Relaxed structures: Sc2S2Se

In Sc2S2Se, one Se atom in 7 was replaced by P or Br. All runs used one cell of 35 atoms, in which the atoms and the lattice relaxed.

P substituting for Se in Sc2S2Se (Immm), 1 in 7, spin-polarized, relaxed in r2SCAN:
{"group": "C2/m", "cell": {"a": 15.791, "b": 11.799, "c": 9.098, "beta": 110.4}, "sites": [["P", "2d", 0, 0.5, 0.5], ["S", "4h", 0, 0.1879, 0.5], ["S", "8j", 0.0719, 0.312, 0.2157], ["S", "8j", 0.1429, 0.1891, 0.9295], ["S", "8j", 0.2137, 0.312, 0.6416], ["Sc", "4g", 0, 0.1643, 0], ["Sc", "8j", 0.0712, 0.3368, 0.7135], ["Sc", "8j", 0.1425, 0.1633, 0.4288], ["Sc", "8j", 0.2147, 0.3364, 0.1425], ["Se", "4i", 0.0714, 0, 0.2135], ["Se", "4i", 0.1432, 0.5, 0.9299], ["Se", "4i", 0.2137, 0, 0.6428]]}

P substituting for Se in Sc2S2Se (Immm), 1 in 7, spin-polarized, relaxed in PBEsol:
{"group": "C2/m", "cell": {"a": 15.646, "b": 11.595, "c": 8.989, "beta": 110.58}, "sites": [["P", "2d", 0, 0.5, 0.5], ["S", "4h", 0, 0.1845, 0.5], ["S", "8j", 0.0721, 0.3159, 0.2159], ["S", "8j", 0.1427, 0.1858, 0.9292], ["S", "8j", 0.2136, 0.3157, 0.6413], ["Sc", "4g", 0, 0.1661, 0], ["Sc", "8j", 0.071, 0.336, 0.7129], ["Sc", "8j", 0.1425, 0.1646, 0.4287], ["Sc", "8j", 0.2147, 0.3349, 0.1425], ["Se", "4i", 0.0714, 0, 0.2132], ["Se", "4i", 0.1434, 0.5, 0.93], ["Se", "4i", 0.2134, 0, 0.6429]]}

Br substituting for Se in Sc2S2Se (Immm), 1 in 7, relaxed in r2SCAN:
{"group": "C2/m", "cell": {"a": 15.82, "b": 11.728, "c": 9.113, "beta": 110.35}, "sites": [["Br", "2d", 0, 0.5, 0.5], ["S", "4h", 0, 0.1874, 0.5], ["S", "8j", 0.0702, 0.3137, 0.2143], ["S", "8j", 0.1448, 0.1828, 0.9334], ["S", "8j", 0.2139, 0.3134, 0.6436], ["Sc", "4g", 0, 0.163, 0], ["Sc", "8j", 0.0754, 0.326, 0.7251], ["Sc", "8j", 0.1426, 0.1646, 0.4283], ["Sc", "8j", 0.2133, 0.3367, 0.1446], ["Se", "4i", 0.0712, 0, 0.215], ["Se", "4i", 0.1413, 0.5, 0.9263], ["Se", "4i", 0.2151, 0, 0.6425]]}

Br substituting for Se in Sc2S2Se (Immm), 1 in 7, relaxed in PBEsol:
{"group": "C2/m", "cell": {"a": 15.666, "b": 11.527, "c": 9.0, "beta": 110.5}, "sites": [["Br", "2d", 0, 0.5, 0.5], ["S", "4h", 0, 0.1834, 0.5], ["S", "8j", 0.0701, 0.3174, 0.2141], ["S", "8j", 0.1448, 0.1791, 0.9335], ["S", "8j", 0.214, 0.3171, 0.6439], ["Sc", "4g", 0, 0.1645, 0], ["Sc", "8j", 0.0752, 0.3248, 0.7244], ["Sc", "8j", 0.1427, 0.1662, 0.4283], ["Sc", "8j", 0.2132, 0.3352, 0.1443], ["Se", "4i", 0.0714, 0, 0.215], ["Se", "4i", 0.1415, 0.5, 0.9263], ["Se", "4i", 0.2155, 0, 0.6422]]}
